Relaxed structures from a DFT study of these cases:
- tricarbonyl(cycloheptatriene)molybdenum adsorbed on a full inhibitor layer of bis(dimethylamino)dimethylsilane (bound by SiMe2(NMe2)2 + H* → SiC4H12N* + C2H7N; 1.8 per nm²) on amorphous Al2O3 with 7.2 OH per nm²
- the reaction [C4H12NSi]* + Mo(cht)(CO)3 → [C4H12NSi]Mo(cht)(CO)2* + CO (Mo(cht)(CO)3 = tricarbonyl(cycloheptatriene)molybdenum) at a full inhibitor layer of bis(dimethylamino)dimethylsilane (bound by SiMe2(NMe2)2 + H* → SiC4H12N* + C2H7N; 1.8 per nm²) on amorphous Al2O3 with 7.2 OH per nm²
- the reaction Mo(cht)(CO)3 → Mo(cht)(CO)2* + CO (Mo(cht)(CO)3 = tricarbonyl(cycloheptatriene)molybdenum) at a full inhibitor layer of bis(dimethylamino)dimethylsilane (bound by SiMe2(NMe2)2 + H* → SiC4H12N* + C2H7N; 1.8 per nm²) on amorphous Al2O3 with 7.2 OH per nm²
- tricarbonyl(cycloheptatriene)molybdenum adsorbed on a full inhibitor layer of bis(dimethylamino)dimethylsilane (bound by SiMe2(NMe2)2 + H* → SiC4H12N* + C2H7N; 1.8 per nm²), less one molecule per cell, on amorphous Al2O3 with 7.2 OH per nm²
- the reaction Mo(cht)(CO)3 → Mo(cht)(CO)2* + CO (Mo(cht)(CO)3 = tricarbonyl(cycloheptatriene)molybdenum) at a full inhibitor layer of bis(dimethylamino)dimethylsilane (bound by SiMe2(NMe2)2 + H* → SiC4H12N* + C2H7N; 1.8 per nm²), less one molecule per cell, on amorphous Al2O3 with 7.2 OH per nm²
- the reaction [C4H12NSi]* + Mo(cht)(CO)3 → [C4H12NSi]Mo(cht)(CO)2* + CO (Mo(cht)(CO)3 = tricarbonyl(cycloheptatriene)molybdenum) at a full inhibitor layer of bis(dimethylamino)dimethylsilane (bound by SiMe2(NMe2)2 + H* → SiC4H12N* + C2H7N; 1.8 per nm²), less one molecule per cell, on amorphous Al2O3 with 7.2 OH per nm²

They can include metastable forms and reference structures, such as a clean host or a free molecule. Learned potentials proposed many of the starting structures, and made any amorphous part.

A slab (Al36C18H44MoN2O64Si2), relaxed in r2SCAN+rVV10 with the first 52 atoms held:
167
Lattice="10.3634 0 0 -0.0736 10.699 0 0 0 32.5" pbc="T T F"
H 0.559 4.656 6
H 9.607 0.713 6.199
H 5.632 10.403 6.731
O 0.467 5.129 6.829
O 9.748 10.666 6.761
H 9.216 6.821 7.071
O 5.081 10.394 7.52
H 5.85 3.325 7.611
H 1.074 0.032 7.696
O 8.667 6.339 7.703
O 9.895 2.857 7.856
O 7.309 9.059 7.923
O 7.394 1.112 8.008
O 5.21 2.731 8.013
O 2.407 3.369 8.13
Al 9.449 4.684 8.081
Al 1.776 5.05 8.104
O 2.843 6.349 8.106
Al 8.641 10.293 8.097
O 1.708 0.529 8.281
Al 1.059 2.227 8.485
Al 5.694 1.061 8.626
O 7.882 4.029 8.639
O 9.609 8.793 8.656
Al 8.473 2.212 8.85
Al 5.698 9.097 8.78
Al 8.071 7.672 8.858
O 3.776 9.044 9.201
Al 3.864 3.176 9.336
O 0.419 4.942 9.326
O 9.387 0.712 9.424
Al 3.141 7.388 9.432
O 4.031 1.361 9.509
O 6.329 7.542 9.528
Al 2.936 10.63 9.5
O 5.972 10.427 9.972
Al 6.879 4.149 10.114
O 0.801 2.328 10.245
O 5.134 4.168 10.174
Al 10.305 8.272 10.16
O 1.593 7.613 10.329
O 9.011 7.104 10.36
O 7.605 2.534 10.503
O 2.728 4.054 10.619
Al 0.226 0.58 10.739
O 4.096 6.629 10.674
Al 0.954 4.024 10.781
O 1.936 10.629 10.955
O 7.274 5.504 11.122
Al 5.875 6.843 11.183
O 9.971 9.604 11.252
Al 4.009 4.947 11.604
Al 5.884 10.122 11.643
Al 8.894 5.935 11.704
O 10.05 4.543 11.951
Al 8.016 1.816 12.086
Al 1.984 7.262 12.082
O 9.743 1.328 12.21
O 6.37 8.451 12.2
O 4.384 10.525 12.511
O 6.884 0.557 12.572
O 2.474 5.645 12.568
O 5.237 5.97 12.615
O 0.255 7.408 12.648
Al 2.546 10.392 12.686
O 4.519 3.562 12.763
Al 10.096 9.115 12.897
O 2.717 8.534 13.065
O 7.641 3.121 13.182
O 2.317 1.417 13.336
O 8.606 5.915 13.519
O 0.869 10.228 13.534
Al 0.393 1.208 13.712
Al 3.499 2.588 13.829
Al 6.017 3.332 13.778
Al 9.662 4.344 13.809
Al 7.064 8.513 13.883
Al 5.343 0.227 14.048
O 8.815 8.605 13.96
O 0.316 2.916 14.325
Al 2.267 5.352 14.314
Al 5.137 6.149 14.316
Al 9.947 7.025 14.446
O 5.075 1.907 14.499
O 0.544 5.506 14.528
H 1.249 3.25 14.644
O 2.643 3.741 14.804
O 6.492 7.151 14.819
O 6.632 10.01 14.788
O 9.397 0.936 14.93
O 6.05 4.719 14.899
O 3.498 6.578 14.853
Al 2.833 8.324 14.943
O 3.905 9.934 14.929
Al 7.642 5.614 15.113
O 0.961 8.053 15.148
O 8.652 4.117 15.351
Al 8.044 10.678 15.676
Al 9.158 2.502 15.91
H 3.925 10.037 15.896
O 8.862 6.731 15.952
H 0.752 8.44 16.008
H 8.562 7.581 16.338
O 7.659 1.527 16.53
O 2.952 8.506 16.719
O 8.464 9.391 16.771
H 4.548 0.989 17.026
H 2.823 5.372 17.005
H 4.95 4.646 17.129
H 1.188 6.002 17.242
O 10.185 2.543 17.293
H 0.492 3.223 17.371
H 5.518 10.294 17.409
H 4.227 3.089 17.519
H 8.82 9.633 17.628
C 5.273 0.589 17.739
C 2.179 5.914 17.699
H 0.947 9.698 17.747
Si 6.737 1.714 17.939
C 4.908 3.856 17.889
H 7.286 5.146 17.94
H 5.295 7.128 17.887
H 0.163 8.1 17.967
N 6.227 3.322 18.148
Si 2.931 7.588 18.059
C 0.656 8.93 18.477
H 2.084 5.311 18.603
H 4.77 0.466 18.699
C 7.137 4.322 18.662
C 4.672 7.506 18.706
H 4.482 4.291 18.801
H 8.117 3.89 18.864
H 9.761 5.449 18.881
H 5.045 8.504 18.946
H 2.73 10.351 19.006
H 8.851 1.55 19.218
H 8.884 7.58 19.242
N 1.825 8.438 19.227
H -0.059 9.379 19.175
H 7.895 0.064 19.348
C 7.838 1.158 19.331
H 6.759 4.774 19.588
H 4.817 6.861 19.569
C 2.475 9.64 19.802
C 9.792 5.796 19.907
C 9.199 7.074 20.149
H 7.44 1.473 20.298
H 0.465 4.026 20.434
H 3.372 9.361 20.352
O 2.707 2.443 20.523
H 1.788 10.132 20.492
C 3.795 2.215 20.706
C 0.055 4.947 20.839
Mo 1.201 6.951 21.003
O 3.865 5.417 21.133
C 2.867 6.031 21.058
H 8.685 8.805 21.209
C 9.076 7.796 21.307
C 0.35 5.208 22.201
C 2.12 8.069 22.323
H 1.017 4.496 22.676
C 9.199 7.254 22.703
C 0.078 6.409 22.883
H 8.296 6.688 22.975
O 2.642 8.645 23.184
H 9.258 8.094 23.396
H 0.539 6.483 23.863

A slab (Al36C17H44MoN2O63Si2), relaxed in r2SCAN+rVV10 with the first 52 atoms held:
165
Lattice="10.3634 0 0 -0.0736 10.699 0 0 0 32.5" pbc="T T F"
H 0.559 4.656 6
H 9.607 0.713 6.199
H 5.632 10.403 6.731
O 0.467 5.129 6.829
O 9.748 10.666 6.761
H 9.216 6.821 7.071
O 5.081 10.394 7.52
H 5.85 3.325 7.611
H 1.074 0.032 7.696
O 8.667 6.339 7.703
O 9.895 2.857 7.856
O 7.309 9.059 7.923
O 7.394 1.112 8.008
O 5.21 2.731 8.013
O 2.407 3.369 8.13
Al 9.449 4.684 8.081
Al 1.776 5.05 8.104
O 2.843 6.349 8.106
Al 8.641 10.293 8.097
O 1.708 0.529 8.281
Al 1.059 2.227 8.485
Al 5.694 1.061 8.626
O 7.882 4.029 8.639
O 9.609 8.793 8.656
Al 8.473 2.212 8.85
Al 5.698 9.097 8.78
Al 8.071 7.672 8.858
O 3.776 9.044 9.201
Al 3.864 3.176 9.336
O 0.419 4.942 9.326
O 9.387 0.712 9.424
Al 3.141 7.388 9.432
O 4.031 1.361 9.509
O 6.329 7.542 9.528
Al 2.936 10.63 9.5
O 5.972 10.427 9.972
Al 6.879 4.149 10.114
O 0.801 2.328 10.245
O 5.134 4.168 10.174
Al 10.305 8.272 10.16
O 1.593 7.613 10.329
O 9.011 7.104 10.36
O 7.605 2.534 10.503
O 2.728 4.054 10.619
Al 0.226 0.58 10.739
O 4.096 6.629 10.674
Al 0.954 4.024 10.781
O 1.936 10.629 10.955
O 7.274 5.504 11.122
Al 5.875 6.843 11.183
O 9.971 9.604 11.252
Al 4.009 4.947 11.604
Al 5.884 10.121 11.643
Al 8.893 5.935 11.704
O 10.05 4.544 11.95
Al 8.015 1.816 12.086
Al 1.984 7.263 12.082
O 9.743 1.329 12.209
O 6.371 8.45 12.2
O 4.385 10.524 12.512
O 6.885 0.556 12.571
O 2.474 5.645 12.567
O 5.237 5.97 12.616
O 0.255 7.409 12.648
Al 2.546 10.39 12.686
O 4.519 3.562 12.765
Al 10.095 9.116 12.897
O 2.717 8.534 13.067
O 7.639 3.12 13.183
O 2.318 1.416 13.336
O 8.606 5.917 13.52
O 0.87 10.229 13.532
Al 0.395 1.209 13.709
Al 3.499 2.587 13.83
Al 6.016 3.331 13.78
Al 9.663 4.347 13.808
Al 7.064 8.511 13.882
O 8.815 8.608 13.961
Al 5.341 0.225 14.05
O 0.316 2.917 14.322
Al 2.267 5.352 14.313
Al 5.138 6.148 14.317
Al 9.947 7.026 14.446
O 5.074 1.905 14.5
O 0.545 5.508 14.527
H 1.251 3.251 14.641
O 2.64 3.74 14.801
O 6.492 7.15 14.82
O 6.631 10.009 14.787
O 9.4 0.935 14.928
O 6.049 4.718 14.902
O 3.498 6.576 14.853
Al 2.835 8.322 14.947
O 3.909 9.929 14.934
Al 7.642 5.614 15.117
O 0.962 8.057 15.149
O 8.653 4.117 15.349
Al 8.045 10.678 15.67
Al 9.159 2.502 15.903
H 3.937 10.022 15.901
O 8.864 6.732 15.952
H 0.746 8.459 15.999
H 8.562 7.581 16.34
O 7.659 1.528 16.522
O 2.957 8.502 16.724
O 8.462 9.397 16.772
H 4.559 0.924 17.038
H 2.766 5.386 16.984
H 4.797 4.54 17.087
H 1.134 6.035 17.203
O 10.187 2.552 17.286
H 0.493 3.235 17.353
H 5.55 10.256 17.46
H 4.15 2.982 17.588
H 8.823 9.647 17.625
C 2.116 5.928 17.674
C 5.291 0.555 17.761
H 7.142 5.162 17.758
H 1.027 9.795 17.756
Si 6.729 1.716 17.924
C 4.82 3.788 17.886
H 0.157 8.238 17.926
H 5.234 6.993 17.963
N 6.171 3.311 18.096
Si 2.894 7.582 18.063
C 7.072 4.357 18.515
C 0.68 9.031 18.464
H 1.999 5.314 18.567
H 4.787 0.456 18.724
H 8.079 3.969 18.666
H 9.662 5.584 18.685
C 4.617 7.449 18.745
H 4.426 4.247 18.8
H 5.037 8.438 18.941
H 8.824 7.722 19.087
H 2.818 10.321 19.102
H 8.846 1.654 19.209
N 1.8 8.456 19.228
H -0.027 9.503 19.155
H 7.959 0.129 19.347
C 7.85 1.219 19.323
H 6.74 4.835 19.445
H 4.71 6.843 19.643
C 9.657 5.892 19.724
C 2.498 9.6 19.863
C 9.089 7.178 19.988
H 0.253 4.073 20.232
H 7.44 1.521 20.289
H 3.358 9.25 20.428
H 1.817 10.106 20.55
C 10.217 4.992 20.652
Mo 1.044 6.951 20.937
C 2.676 5.974 21.018
O 3.649 5.323 21.097
H 8.57 8.881 21.088
C 8.932 7.861 21.166
C 0.091 5.194 22.036
C 1.943 7.985 22.34
H 0.712 4.444 22.515
C 8.977 7.264 22.544
C 10.187 6.378 22.747
H 8.049 6.713 22.751
O 2.447 8.499 23.248
H 9.023 8.076 23.272
H 0.24 6.403 23.749

A slab (Al36C14H33MoNO64Si), relaxed in r2SCAN+rVV10 with the first 52 atoms held:
150
Lattice="10.3634 0 0 -0.0736 10.699 0 0 0 30" pbc="T T F"
H 0.559 4.656 6
H 9.607 0.713 6.199
H 5.632 10.403 6.731
O 0.467 5.129 6.829
O 9.748 10.666 6.761
H 9.216 6.821 7.071
O 5.081 10.394 7.52
H 5.85 3.325 7.611
H 1.074 0.032 7.696
O 8.667 6.339 7.703
O 9.895 2.857 7.856
O 7.309 9.059 7.923
O 7.394 1.112 8.008
O 5.21 2.731 8.013
O 2.407 3.369 8.13
Al 9.449 4.684 8.081
Al 1.776 5.05 8.104
O 2.843 6.349 8.106
Al 8.641 10.293 8.097
O 1.708 0.529 8.281
Al 1.059 2.227 8.485
Al 5.694 1.061 8.626
O 7.882 4.029 8.639
O 9.609 8.793 8.656
Al 8.473 2.212 8.85
Al 5.698 9.097 8.78
Al 8.071 7.672 8.858
O 3.776 9.044 9.201
Al 3.864 3.176 9.336
O 0.419 4.942 9.326
O 9.387 0.712 9.424
Al 3.141 7.388 9.432
O 4.031 1.361 9.509
O 6.329 7.542 9.528
Al 2.936 10.63 9.5
O 5.972 10.427 9.972
Al 6.879 4.149 10.114
O 0.801 2.328 10.245
O 5.134 4.168 10.174
Al 10.305 8.272 10.16
O 1.593 7.613 10.329
O 9.011 7.104 10.36
O 7.605 2.534 10.503
O 2.728 4.054 10.619
Al 0.226 0.58 10.739
O 4.096 6.629 10.674
Al 0.954 4.024 10.781
O 1.936 10.629 10.955
O 7.274 5.504 11.122
Al 5.875 6.843 11.183
O 9.971 9.604 11.252
Al 4.009 4.947 11.604
Al 5.934 10.126 11.644
Al 8.876 5.939 11.713
O 10.042 4.551 11.946
Al 8.057 1.81 12.07
Al 1.976 7.272 12.091
O 9.78 1.324 12.225
O 6.379 8.426 12.174
O 4.415 10.535 12.467
O 6.976 0.529 12.559
O 2.46 5.647 12.564
O 5.236 5.963 12.616
O 4.542 3.543 12.736
O 0.238 7.478 12.715
Al 2.577 10.377 12.703
Al 10.058 9.183 12.915
O 2.756 8.517 13.052
O 7.702 3.108 13.194
O 2.329 1.437 13.313
O 8.623 5.971 13.529
O 0.91 10.217 13.534
Al 0.461 1.209 13.711
Al 6.047 3.334 13.735
Al 3.514 2.599 13.815
Al 9.619 4.354 13.799
Al 7.012 8.47 13.86
O 8.723 8.928 14.015
Al 5.248 0.194 14.058
O 0.29 2.912 14.345
Al 2.293 5.346 14.318
Al 5.15 6.109 14.324
Al 10.039 6.972 14.449
O 5.094 1.9 14.491
O 0.567 5.45 14.518
H 1.202 3.266 14.663
O 2.668 3.735 14.807
O 6.487 7.13 14.842
O 6.481 9.928 14.762
O 3.709 10.06 14.849
O 6.054 4.678 14.878
O 3.516 6.565 14.851
Al 2.859 8.329 14.935
O 9.522 0.878 14.973
O 1.021 8.004 15.191
Al 7.613 5.646 15.317
O 8.659 4.132 15.358
Al 8.113 10.475 15.392
Al 9.037 2.453 15.789
H 3.612 10.468 15.782
O 8.948 6.838 15.882
O 7.52 1.43 16.128
H 6.603 1.719 16.143
H 0.973 7.971 16.158
H 8.707 7.694 16.304
H 2.085 1.685 16.578
H 1.454 0.03 16.749
O 2.981 8.408 16.715
O 8.513 9.419 16.741
C 2.102 0.785 17.204
H 4.315 2.204 17.217
O 7.112 5.505 17.249
N 3.468 0.28 17.335
H 5.893 9.218 17.284
O 9.796 2.535 17.397
H 7.92 9.409 17.494
O 0.927 5.972 17.717
H 9.88 1.664 17.809
H 5.383 0.946 17.875
C 4.356 1.313 17.854
C 7.904 4.921 17.937
Si 3.541 9.299 17.915
C 0.161 5.23 18.146
H 1.674 1.064 18.175
C 5.356 9.002 18.214
H 5.52 7.946 18.441
H 4.086 1.624 18.876
Mo 9.161 4.043 18.99
H 5.776 9.596 19.03
H 6.874 2.173 19.171
H 1.454 9.073 19.207
H 8.169 0.122 19.321
C 2.519 9.045 19.453
C 8.621 1.025 19.723
C 7.769 2.198 19.783
H 0.131 0.073 19.865
H 2.719 8.062 19.885
C 9.941 0.993 20.021
H 1.362 2.244 20.093
C 8.886 5.518 20.233
H 2.718 9.796 20.223
C 0.329 2.171 20.425
C 7.837 3.161 20.785
H 6.989 3.818 20.937
O 8.715 6.422 20.938
C 10.219 3.129 21.261
H 0.5 3.954 21.543
C 8.855 3.021 21.892
H 8.745 2.049 22.39
H 8.719 3.808 22.632

A slab (Al36C14H33MoNO64Si), relaxed in r2SCAN+rVV10 with the first 52 atoms held:
150
Lattice="10.3634 0 0 -0.0736 10.699 0 0 0 30" pbc="T T F"
H 0.559 4.656 6
H 9.607 0.713 6.199
H 5.632 10.403 6.731
O 0.467 5.129 6.829
O 9.748 10.666 6.761
H 9.216 6.821 7.071
O 5.081 10.394 7.52
H 5.85 3.325 7.611
H 1.074 0.032 7.696
O 8.667 6.339 7.703
O 9.895 2.857 7.856
O 7.309 9.059 7.923
O 7.394 1.112 8.008
O 5.21 2.731 8.013
O 2.407 3.369 8.13
Al 9.449 4.684 8.081
Al 1.776 5.05 8.104
O 2.843 6.349 8.106
Al 8.641 10.293 8.097
O 1.708 0.529 8.281
Al 1.059 2.227 8.485
Al 5.694 1.061 8.626
O 7.882 4.029 8.639
O 9.609 8.793 8.656
Al 8.473 2.212 8.85
Al 5.698 9.097 8.78
Al 8.071 7.672 8.858
O 3.776 9.044 9.201
Al 3.864 3.176 9.336
O 0.419 4.942 9.326
O 9.387 0.712 9.424
Al 3.141 7.388 9.432
O 4.031 1.361 9.509
O 6.329 7.542 9.528
Al 2.936 10.63 9.5
O 5.972 10.427 9.972
Al 6.879 4.149 10.114
O 0.801 2.328 10.245
O 5.134 4.168 10.174
Al 10.305 8.272 10.16
O 1.593 7.613 10.329
O 9.011 7.104 10.36
O 7.605 2.534 10.503
O 2.728 4.054 10.619
Al 0.226 0.58 10.739
O 4.096 6.629 10.674
Al 0.954 4.024 10.781
O 1.936 10.629 10.955
O 7.274 5.504 11.122
Al 5.875 6.843 11.183
O 9.971 9.604 11.252
Al 4.009 4.947 11.604
Al 5.894 10.112 11.64
Al 8.885 5.935 11.718
O 10.063 4.552 11.956
Al 8.013 1.807 12.085
Al 1.996 7.279 12.075
O 9.734 1.307 12.216
O 6.367 8.439 12.203
O 4.388 10.548 12.48
O 6.891 0.54 12.584
O 2.476 5.651 12.561
O 5.237 5.973 12.62
O 0.282 7.447 12.66
Al 2.558 10.39 12.69
O 4.499 3.588 12.792
Al 10.101 9.149 12.902
O 2.758 8.529 13.058
O 7.628 3.092 13.195
O 2.3 1.448 13.308
O 8.628 5.954 13.523
O 0.901 10.241 13.522
Al 0.396 1.226 13.719
Al 3.513 2.554 13.791
Al 6.023 3.346 13.79
Al 9.668 4.373 13.828
Al 7.07 8.477 13.882
Al 5.333 0.214 14.033
O 8.812 8.666 13.962
Al 2.266 5.412 14.294
Al 5.164 6.141 14.325
O 0.191 2.886 14.38
Al 9.953 7.034 14.41
O 5.058 1.902 14.497
O 0.567 5.513 14.549
H 1.62 3.356 14.827
O 2.581 3.719 14.803
O 6.59 9.969 14.789
O 6.017 4.7 14.919
O 3.514 6.562 14.865
O 6.495 7.15 14.869
Al 2.849 8.348 14.938
O 3.837 10.001 14.896
O 9.488 0.805 15.009
O 0.993 8.053 15.131
O 8.652 4.162 15.351
Al 7.604 5.631 15.375
Al 8.034 10.626 15.636
Al 9.198 2.513 15.713
H 3.806 10.362 15.841
O 8.952 6.824 15.924
H 0.881 8.199 16.08
O 7.606 1.586 16.233
H 8.683 7.674 16.322
H 6.847 1.917 16.715
O 2.872 8.402 16.727
H 1.681 0.122 16.838
H 2.455 1.718 16.786
O 8.444 9.467 16.88
H 5.863 8.721 17.187
O 10.038 2.606 17.294
O 7.157 5.432 17.303
C 2.382 0.784 17.356
H 0.766 6.314 17.399
N 3.694 0.151 17.475
H 4.73 1.98 17.475
H 7.761 9.255 17.522
H 10.109 1.757 17.75
H 2.138 4.459 17.824
C 8.032 4.87 17.922
Si 3.587 9.138 17.956
H 5.642 0.601 18.133
C 4.656 1.064 18.076
C 5.357 8.589 18.149
H 1.951 1.035 18.336
C 0.665 5.863 18.38
H 5.388 7.52 18.374
C 1.447 4.733 18.615
Mo 9.465 4.094 18.831
H 9.328 7.057 18.802
H 5.903 9.114 18.938
H 4.379 1.367 19.096
C 9.598 0.213 19.214
C 9.963 6.279 19.212
H 1.557 9.167 19.37
C 7.984 3.017 19.515
C 2.606 8.896 19.521
H 2.046 2.944 19.596
C 1.383 3.796 19.699
H 2.625 7.844 19.818
O 7.063 2.421 19.901
O 9.027 10.237 19.966
H 2.995 9.487 20.355
C 9.991 6.151 20.72
C 0.51 3.762 20.792
C 9.849 4.685 21.063
H 9.133 6.687 21.125
H 0.532 6.594 21.159
H 0.526 2.84 21.368
H 9.158 4.421 21.854

A slab (Al36C13H33MoNO63Si), relaxed in r2SCAN+rVV10 with the first 52 atoms held:
148
Lattice="10.3634 0 0 -0.0736 10.699 0 0 0 30" pbc="T T F"
H 0.559 4.656 6
H 9.607 0.713 6.199
H 5.632 10.403 6.731
O 0.467 5.129 6.829
O 9.748 10.666 6.761
H 9.216 6.821 7.071
O 5.081 10.394 7.52
H 5.85 3.325 7.611
H 1.074 0.032 7.696
O 8.667 6.339 7.703
O 9.895 2.857 7.856
O 7.309 9.059 7.923
O 7.394 1.112 8.008
O 5.21 2.731 8.013
O 2.407 3.369 8.13
Al 9.449 4.684 8.081
Al 1.776 5.05 8.104
O 2.843 6.349 8.106
Al 8.641 10.293 8.097
O 1.708 0.529 8.281
Al 1.059 2.227 8.485
Al 5.694 1.061 8.626
O 7.882 4.029 8.639
O 9.609 8.793 8.656
Al 8.473 2.212 8.85
Al 5.698 9.097 8.78
Al 8.071 7.672 8.858
O 3.776 9.044 9.201
Al 3.864 3.176 9.336
O 0.419 4.942 9.326
O 9.387 0.712 9.424
Al 3.141 7.388 9.432
O 4.031 1.361 9.509
O 6.329 7.542 9.528
Al 2.936 10.63 9.5
O 5.972 10.427 9.972
Al 6.879 4.149 10.114
O 0.801 2.328 10.245
O 5.134 4.168 10.174
Al 10.305 8.272 10.16
O 1.593 7.613 10.329
O 9.011 7.104 10.36
O 7.605 2.534 10.503
O 2.728 4.054 10.619
Al 0.226 0.58 10.739
O 4.096 6.629 10.674
Al 0.954 4.024 10.781
O 1.936 10.629 10.955
O 7.274 5.504 11.122
Al 5.875 6.843 11.183
O 9.971 9.604 11.252
Al 4.009 4.947 11.604
Al 5.895 10.109 11.64
Al 8.885 5.937 11.719
O 10.062 4.556 11.953
Al 8.012 1.806 12.084
Al 1.994 7.28 12.077
O 9.733 1.304 12.213
O 6.372 8.439 12.206
O 4.391 10.546 12.479
O 6.889 0.539 12.585
O 2.477 5.651 12.562
O 5.236 5.974 12.619
O 0.282 7.449 12.665
Al 2.561 10.387 12.69
O 4.499 3.587 12.789
Al 10.101 9.15 12.903
O 2.759 8.528 13.061
O 7.628 3.09 13.196
O 2.302 1.447 13.307
O 8.628 5.959 13.522
O 0.903 10.24 13.522
Al 0.4 1.228 13.711
Al 3.514 2.554 13.788
Al 6.022 3.347 13.788
Al 9.669 4.38 13.825
Al 7.074 8.478 13.888
Al 5.345 0.215 14.029
O 8.817 8.67 13.973
Al 2.266 5.413 14.294
Al 5.163 6.142 14.325
O 0.19 2.891 14.361
Al 9.954 7.036 14.42
O 5.06 1.902 14.496
O 0.566 5.514 14.548
H 1.616 3.358 14.817
O 2.579 3.718 14.8
O 6.601 9.973 14.794
O 6.015 4.7 14.915
O 3.514 6.562 14.869
O 6.493 7.15 14.871
Al 2.854 8.348 14.943
O 3.847 9.997 14.892
O 9.496 0.812 15.002
O 1.001 8.046 15.144
O 8.65 4.166 15.349
Al 7.601 5.63 15.375
Al 8.053 10.622 15.642
Al 9.199 2.517 15.697
H 3.813 10.365 15.834
O 8.945 6.819 15.932
H 0.898 8.154 16.099
O 7.623 1.582 16.242
H 8.674 7.669 16.334
H 2.438 1.697 16.684
H 6.863 1.913 16.723
O 2.883 8.408 16.737
H 1.669 0.104 16.82
O 8.496 9.465 16.873
H 5.901 8.79 17.241
C 2.368 0.794 17.302
O 10.069 2.672 17.254
O 7.129 5.405 17.298
H 4.717 2.004 17.403
N 3.681 0.175 17.452
H 1.488 5.794 17.573
H 7.923 9.371 17.637
H 10.309 1.848 17.683
C 8.007 4.884 17.947
C 4.631 1.112 18.038
Si 3.587 9.169 17.959
H 5.614 0.65 18.134
C 5.359 8.641 18.18
H 1.945 1.098 18.273
H 2.16 3.641 18.257
H 5.394 7.57 18.396
C 1.07 5.436 18.507
H 10.172 7.126 18.499
Mo 9.47 4.142 18.823
H 4.328 1.453 19.039
C 1.553 4.175 18.982
H 5.874 9.163 18.992
C 0.067 6.245 19.077
H 1.569 9.291 19.392
C 8.117 2.883 19.502
C 2.605 8.969 19.529
H 2.579 7.922 19.839
O 7.266 2.215 19.92
C 1.217 3.487 20.12
H 1.615 2.484 20.221
C 9.586 5.974 20.185
H 8.741 6.646 20.298
H 3.033 9.551 20.35
C 9.606 4.802 20.963
C 0.524 4.07 21.327
H 8.79 4.699 21.67
H 1.203 4.742 21.871
H 0.276 3.256 22.008

A slab (Al36C13H33MoNO63Si), relaxed in r2SCAN+rVV10 with the first 52 atoms held:
148
Lattice="10.3634 0 0 -0.0736 10.699 0 0 0 30" pbc="T T F"
H 0.559 4.656 6
H 9.607 0.713 6.199
H 5.632 10.403 6.731
O 0.467 5.129 6.829
O 9.748 10.666 6.761
H 9.216 6.821 7.071
O 5.081 10.394 7.52
H 5.85 3.325 7.611
H 1.074 0.032 7.696
O 8.667 6.339 7.703
O 9.895 2.857 7.856
O 7.309 9.059 7.923
O 7.394 1.112 8.008
O 5.21 2.731 8.013
O 2.407 3.369 8.13
Al 9.449 4.684 8.081
Al 1.776 5.05 8.104
O 2.843 6.349 8.106
Al 8.641 10.293 8.097
O 1.708 0.529 8.281
Al 1.059 2.227 8.485
Al 5.694 1.061 8.626
O 7.882 4.029 8.639
O 9.609 8.793 8.656
Al 8.473 2.212 8.85
Al 5.698 9.097 8.78
Al 8.071 7.672 8.858
O 3.776 9.044 9.201
Al 3.864 3.176 9.336
O 0.419 4.942 9.326
O 9.387 0.712 9.424
Al 3.141 7.388 9.432
O 4.031 1.361 9.509
O 6.329 7.542 9.528
Al 2.936 10.63 9.5
O 5.972 10.427 9.972
Al 6.879 4.149 10.114
O 0.801 2.328 10.245
O 5.134 4.168 10.174
Al 10.305 8.272 10.16
O 1.593 7.613 10.329
O 9.011 7.104 10.36
O 7.605 2.534 10.503
O 2.728 4.054 10.619
Al 0.226 0.58 10.739
O 4.096 6.629 10.674
Al 0.954 4.024 10.781
O 1.936 10.629 10.955
O 7.274 5.504 11.122
Al 5.875 6.843 11.183
O 9.971 9.604 11.252
Al 4.009 4.947 11.604
Al 5.893 10.124 11.642
Al 8.892 5.933 11.699
O 10.052 4.547 11.951
Al 8.021 1.819 12.085
Al 1.986 7.264 12.083
O 9.748 1.325 12.218
O 6.378 8.444 12.187
O 4.391 10.531 12.498
O 6.898 0.558 12.563
O 2.475 5.647 12.572
O 5.236 5.97 12.62
O 0.261 7.416 12.66
Al 2.556 10.395 12.687
O 4.512 3.569 12.769
Al 10.096 9.121 12.898
O 2.726 8.531 13.064
O 7.642 3.126 13.181
O 2.316 1.421 13.339
O 8.609 5.925 13.512
O 0.88 10.222 13.532
Al 0.403 1.201 13.721
Al 3.497 2.59 13.842
Al 6.014 3.33 13.775
Al 9.664 4.351 13.806
Al 7.065 8.498 13.866
O 8.819 8.621 13.975
Al 5.336 0.224 14.051
O 0.303 2.915 14.321
Al 2.267 5.353 14.317
Al 5.127 6.14 14.322
O 5.078 1.908 14.49
O 0.545 5.506 14.535
Al 9.956 7.03 14.456
H 1.227 3.247 14.661
O 2.639 3.744 14.815
O 6.49 7.14 14.808
O 6.624 9.985 14.754
O 6.042 4.711 14.917
O 3.493 6.577 14.874
Al 2.84 8.341 14.938
O 3.889 9.949 14.903
O 9.427 0.907 14.961
Al 7.638 5.624 15.095
O 0.971 8.05 15.173
O 8.645 4.128 15.346
Al 8.044 10.624 15.645
Al 9.128 2.497 15.879
O 8.857 6.731 15.945
H 3.965 10.104 15.862
H 0.766 8.404 16.047
H 8.571 7.588 16.331
O 7.608 1.515 16.37
O 2.968 8.543 16.708
O 8.523 9.376 16.77
H 6.798 1.66 16.868
O 5.202 0.228 17.274
O 10.153 2.563 17.264
H 2.78 5.483 17.315
H 0.126 3.427 17.506
H 1.204 6.153 17.726
H 8.29 9.495 17.692
H 0.982 9.761 17.876
C 2.249 6.103 18.046
H 5.219 6.599 17.987
Si 3.111 7.774 18.103
C 4.475 0.155 18.211
H 2.412 2.693 18.319
H 5.522 8.305 18.337
H 0.379 8.165 18.405
C 4.88 7.458 18.578
C 0.881 9.088 18.726
H 2.291 5.567 18.998
H 0.598 1.475 19.101
H 4.585 2.842 19.248
C 2.538 2.267 19.31
N 2.217 8.807 19.312
H 0.238 9.564 19.466
H 5.026 7.205 19.63
Mo 3.419 0.15 19.771
C 1.447 1.513 19.773
C 3.831 2.391 19.886
H 1.396 7.182 20.433
C 4.938 9.989 20.507
C 2.027 8.066 20.579
O 5.951 9.62 20.944
H 0.498 0.105 21.046
C 1.361 0.763 20.992
H 2.993 7.752 20.975
C 4.25 1.795 21.089
H 5.314 1.872 21.292
H 1.551 8.707 21.322
C 2.243 0.671 22.037
C 3.37 1.628 22.31
H 2.98 2.596 22.654
H 1.941 10.64 22.806
H 3.978 1.228 23.122
